Relaxed surfaces of Al3GaNi4 (P6/mmm)

Miller indices refer to the conventional cell with roughly a = 9.8 Å, c = 4.0 Å. A slab's termination, or an adsorbate's site, needn't be the most stable one. Unless it was free, the lattice is the bulk crystal's, which may come from another functional.

A (0001) slab (18 Al, 6 Ga and 24 Ni atoms), relaxed in RPBE with the first 24 atoms held:
48
Lattice="9.9998 0 0 -4.9999 8.6601 0 0 0 20.0517" pbc="T T F"
Al 2.487 1.436 5.719
Al 7.512 1.436 5.719
Al 0 2.872 5.719
Al 5 2.887 5.72
Al 0 5.773 5.72
Al 5 5.788 5.719
Al -2.513 7.224 5.719
Al 2.513 7.224 5.719
Al 0 0 7.764
Ni 2.494 0 7.764
Ga 5 0 7.764
Ni 7.506 0 7.764
Ni -1.247 2.159 7.764
Ni 1.247 2.159 7.764
Ni 3.749 2.164 7.764
Ni 6.251 2.164 7.764
Ga -2.5 4.33 7.764
Ni 0 4.329 7.764
Ga 2.5 4.33 7.764
Ni 5 4.331 7.764
Ni -3.753 6.501 7.764
Ni -1.251 6.496 7.764
Ni 1.251 6.496 7.764
Ni 3.753 6.501 7.764
Al 2.488 1.436 9.786
Al 7.512 1.436 9.786
Al 0 2.873 9.786
Al 5 2.887 9.794
Al 0 5.773 9.794
Al 5 5.787 9.786
Al -2.512 7.224 9.786
Al 2.512 7.224 9.786
Al 0 0 11.725
Ni 2.495 0 11.721
Ni 7.505 0 11.721
Ni -1.247 2.161 11.721
Ni 1.247 2.161 11.721
Ni 3.743 2.161 11.729
Ni 6.257 2.161 11.729
Ni 0 4.322 11.729
Ni 5 4.338 11.729
Ni -3.752 6.499 11.721
Ni -1.257 6.499 11.729
Ni 1.257 6.499 11.729
Ni 3.752 6.499 11.721
Ga 5 0 11.906
Ga -2.5 4.33 11.906
Ga 2.5 4.33 11.906

A (0001) slab with H added as an adsorbate (18 Al, 6 Ga, 1 H and 24 Ni atoms), relaxed in RPBE with the first 24 atoms held:
49
Lattice="9.9998 0 0 -4.9999 8.6601 0 0 0 20.0517" pbc="T T F"
Al 2.487 1.436 5.719
Al 7.512 1.436 5.719
Al 0 2.872 5.719
Al 5 2.887 5.72
Al 0 5.773 5.72
Al 5 5.788 5.719
Al -2.513 7.224 5.719
Al 2.513 7.224 5.719
Al 0 0 7.764
Ni 2.494 0 7.764
Ga 5 0 7.764
Ni 7.506 0 7.764
Ni -1.247 2.159 7.764
Ni 1.247 2.159 7.764
Ni 3.749 2.164 7.764
Ni 6.251 2.164 7.764
Ga -2.5 4.33 7.764
Ni 0 4.329 7.764
Ga 2.5 4.33 7.764
Ni 5 4.331 7.764
Ni -3.753 6.501 7.764
Ni -1.251 6.496 7.764
Ni 1.251 6.496 7.764
Ni 3.753 6.501 7.764
Al 2.488 1.437 9.78
Al 7.511 1.437 9.78
Al 0 2.872 9.789
Al 5 2.905 9.795
Al 0 5.774 9.786
Al 5 5.789 9.803
Al -2.525 7.217 9.788
Al 2.525 7.217 9.788
Al 0 0.009 11.748
Ni 2.497 0.002 11.711
Ni 7.503 0.002 11.711
Ni 1.249 2.16 11.723
Ni 3.744 2.163 11.716
Ni 6.256 2.163 11.716
Ni 8.751 2.16 11.723
Ni 0 4.324 11.728
Ni -1.255 6.501 11.714
Ni 1.255 6.501 11.714
Ni 5 4.335 11.795
Ni -3.748 6.506 11.789
Ni 3.748 6.506 11.789
Ga 5 0.001 11.875
Ga -2.49 4.327 11.921
Ga 2.49 4.327 11.921
H 5 5.794 12.696

A (0001) slab with H added as an adsorbate (18 Al, 6 Ga, 1 H and 24 Ni atoms), relaxed in RPBE with the first 24 atoms held:
49
Lattice="9.9998 0 0 -4.9999 8.6601 0 0 0 20.0517" pbc="T T F"
Ga 5 0 5.649
Ga -2.5 4.33 5.649
Ga 2.5 4.33 5.649
Al 0 0 5.825
Ni 2.495 0 5.829
Ni 7.505 0 5.829
Ni -1.248 2.161 5.829
Ni 1.248 2.161 5.829
Ni 3.744 2.161 5.826
Ni 6.256 2.161 5.826
Ni 0 4.323 5.826
Ni 5 4.337 5.826
Ni -3.752 6.499 5.829
Ni -1.256 6.499 5.826
Ni 1.256 6.499 5.826
Ni 3.752 6.499 5.829
Al 2.487 1.436 7.764
Al 7.513 1.436 7.764
Al 0 2.871 7.764
Al 5 2.887 7.764
Al 0 5.773 7.764
Al 5 5.789 7.764
Al -2.513 7.224 7.764
Al 2.513 7.224 7.764
Ni 2.493 0 9.753
Ga 5.001 0 9.82
Ni 7.505 0 9.792
Al 9.996 0 9.831
Ni 1.247 2.137 9.792
Ni 3.747 2.141 9.789
Ni -1.251 2.166 9.789
Ni 6.254 2.17 9.788
Ga -2.5 4.336 9.795
Ni 0 4.328 9.778
Ga 2.5 4.324 9.795
Ni 5 4.332 9.778
Ni -3.753 6.523 9.792
Ni -1.252 6.519 9.789
Ni 1.255 6.49 9.788
Ni 3.749 6.495 9.789
Al 7.512 1.451 11.831
Al 0.026 2.891 11.831
Al 4.968 2.905 11.829
Al -0.032 5.755 11.829
Al 5.026 5.769 11.831
Al 2.512 7.209 11.831
Al 2.491 1.514 11.85
Al -2.508 7.146 11.85
H 2.513 0 12.816

A (0001) slab with H added as an adsorbate (18 Al, 6 Ga, 1 H and 24 Ni atoms), relaxed in RPBE with the first 24 atoms held:
49
Lattice="9.9998 0 0 -4.9999 8.6601 0 0 0 20.0517" pbc="T T F"
Ga 5 0 5.649
Ga -2.5 4.33 5.649
Ga 2.5 4.33 5.649
Al 0 0 5.825
Ni 2.495 0 5.829
Ni 7.505 0 5.829
Ni -1.248 2.161 5.829
Ni 1.248 2.161 5.829
Ni 3.744 2.161 5.826
Ni 6.256 2.161 5.826
Ni 0 4.323 5.826
Ni 5 4.337 5.826
Ni -3.752 6.499 5.829
Ni -1.256 6.499 5.826
Ni 1.256 6.499 5.826
Ni 3.752 6.499 5.829
Al 2.487 1.436 7.764
Al 7.513 1.436 7.764
Al 0 2.871 7.764
Al 5 2.887 7.764
Al 0 5.773 7.764
Al 5 5.789 7.764
Al -2.513 7.224 7.764
Al 2.513 7.224 7.764
Ni 2.493 0.001 9.774
Ga 4.998 0 9.843
Ni -1.234 2.161 9.76
Ni 1.247 2.158 9.774
Ni 3.746 2.163 9.772
Ni 6.236 2.164 9.757
Ni 0.008 4.317 9.758
Ga 2.5 4.328 9.843
Ni 4.992 4.319 9.757
Ga 7.498 4.329 9.75
Ni -3.745 6.511 9.76
Ni -1.258 6.508 9.758
Al 0.002 0.001 9.86
Ni 7.505 0.011 9.871
Ni 1.24 6.49 9.88
Ni 3.762 6.494 9.871
Al 2.491 1.438 11.848
Al 7.502 1.668 11.795
Al -0.222 5.645 11.797
Al 5.196 5.663 11.795
Al 2.529 7.233 11.828
Al 0.048 2.841 11.85
Al 4.948 2.857 11.851
Al -2.516 7.281 11.85
H 2.506 7.22 13.441

A (0001) slab with CH3 added as an adsorbate (18 Al, 1 C, 6 Ga, 3 H and 24 Ni atoms), relaxed in RPBE with the first 24 atoms held:
52
Lattice="9.9998 0 0 -4.9999 8.6601 0 0 0 20.0517" pbc="T T F"
Ga 5 0 5.649
Ga -2.5 4.33 5.649
Ga 2.5 4.33 5.649
Al 0 0 5.825
Ni 2.495 0 5.829
Ni 7.505 0 5.829
Ni -1.248 2.161 5.829
Ni 1.248 2.161 5.829
Ni 3.744 2.161 5.826
Ni 6.256 2.161 5.826
Ni 0 4.323 5.826
Ni 5 4.337 5.826
Ni -3.752 6.499 5.829
Ni -1.256 6.499 5.826
Ni 1.256 6.499 5.826
Ni 3.752 6.499 5.829
Al 2.487 1.436 7.764
Al 7.513 1.436 7.764
Al 0 2.871 7.764
Al 5 2.887 7.764
Al 0 5.773 7.764
Al 5 5.789 7.764
Al -2.513 7.224 7.764
Al 2.513 7.224 7.764
Al 0 0 9.744
Ni 2.505 0.013 9.756
Ga 5 0.003 9.845
Ni 7.495 0.013 9.757
Ni 1.264 2.163 9.756
Ni 3.751 2.165 9.768
Ni 6.25 2.166 9.767
Ni 8.737 2.163 9.756
Ga 2.503 4.329 9.845
Ni 5 4.33 9.768
Ga 7.498 4.329 9.845
Ni 3.758 6.484 9.757
Ni 6.242 6.485 9.756
Ni 0 4.317 9.893
Ni -1.261 6.502 9.893
Ni 1.262 6.502 9.893
Al 0 2.527 11.793
Al -2.809 7.396 11.793
Al 2.816 7.399 11.794
Al 2.568 1.482 11.857
Al 7.432 1.483 11.857
Al 5 2.887 11.854
Al 5.001 5.695 11.857
Al 0.001 5.774 11.85
C 0.014 5.775 13.845
H 0.897 5.245 14.232
H -0.882 5.278 14.245
H 0.036 6.802 14.237

A (0001) slab with CH3 added as an adsorbate (18 Al, 1 C, 6 Ga, 3 H and 24 Ni atoms), relaxed in RPBE with the first 24 atoms held:
52
Lattice="9.9998 0 0 -4.9999 8.6601 0 0 0 20.0517" pbc="T T F"
Ga 5 0 5.649
Ga -2.5 4.33 5.649
Ga 2.5 4.33 5.649
Al 0 0 5.825
Ni 2.495 0 5.829
Ni 7.505 0 5.829
Ni -1.248 2.161 5.829
Ni 1.248 2.161 5.829
Ni 3.744 2.161 5.826
Ni 6.256 2.161 5.826
Ni 0 4.323 5.826
Ni 5 4.337 5.826
Ni -3.752 6.499 5.829
Ni -1.256 6.499 5.826
Ni 1.256 6.499 5.826
Ni 3.752 6.499 5.829
Al 2.487 1.436 7.764
Al 7.513 1.436 7.764
Al 0 2.871 7.764
Al 5 2.887 7.764
Al 0 5.773 7.764
Al 5 5.789 7.764
Al -2.513 7.224 7.764
Al 2.513 7.224 7.764
Ga 5.003 0.003 9.792
Ni 7.527 0.01 9.807
Ni 1.228 2.147 9.807
Ni -1.245 2.157 9.771
Ni 3.75 2.166 9.765
Ni 6.27 2.178 9.793
Ga -2.504 4.336 9.804
Ni -0.021 4.319 9.793
Ga 2.496 4.328 9.792
Ni 4.992 4.333 9.784
Ni -3.754 6.502 9.787
Ni -1.249 6.503 9.784
Ni 1.249 6.496 9.765
Ni 3.751 6.493 9.784
Al -4.997 8.655 9.833
Ni -2.499 8.658 9.784
Al 2.52 1.467 11.817
Al 7.503 1.454 11.822
Al -0.01 2.889 11.822
Al 4.989 2.851 11.826
Al 0.036 5.766 11.826
Al 4.994 5.779 11.83
Al -2.502 7.224 11.83
Al 2.47 7.211 11.817
C -1.28 2.217 13.521
H -1.785 3.092 13.949
H 8.26 1.31 13.966
H -0.264 2.162 13.966

A (0001) slab (18 Al, 6 Ga and 24 Ni atoms), relaxed in RPBE with the first 24 atoms held:
48
Lattice="9.9998 0 0 -4.9999 8.6601 0 0 0 20.0517" pbc="T T F"
Ga 5 0 5.649
Ga -2.5 4.33 5.649
Ga 2.5 4.33 5.649
Al 0 0 5.825
Ni 2.495 0 5.829
Ni 7.505 0 5.829
Ni -1.248 2.161 5.829
Ni 1.248 2.161 5.829
Ni 3.744 2.161 5.826
Ni 6.256 2.161 5.826
Ni 0 4.323 5.826
Ni 5 4.337 5.826
Ni -3.752 6.499 5.829
Ni -1.256 6.499 5.826
Ni 1.256 6.499 5.826
Ni 3.752 6.499 5.829
Al 2.487 1.436 7.764
Al 7.513 1.436 7.764
Al 0 2.871 7.764
Al 5 2.887 7.764
Al 0 5.773 7.764
Al 5 5.789 7.764
Al -2.513 7.224 7.764
Al 2.513 7.224 7.764
Al 0 0 9.826
Ni 2.494 0 9.788
Ga 5 0 9.81
Ni 7.506 0 9.788
Ni -1.247 2.159 9.788
Ni 1.247 2.159 9.788
Ni 3.748 2.164 9.786
Ni 6.251 2.164 9.786
Ga -2.5 4.33 9.81
Ni 0 4.328 9.786
Ga 2.5 4.33 9.81
Ni 5 4.332 9.786
Ni -3.753 6.501 9.788
Ni -1.251 6.496 9.786
Ni 1.251 6.496 9.786
Ni 3.753 6.501 9.788
Al 2.488 1.437 11.836
Al 7.511 1.437 11.836
Al 0 2.875 11.836
Al 5 2.887 11.835
Al 0 5.773 11.835
Al 5 5.787 11.836
Al -2.51 7.223 11.836
Al 2.51 7.223 11.836
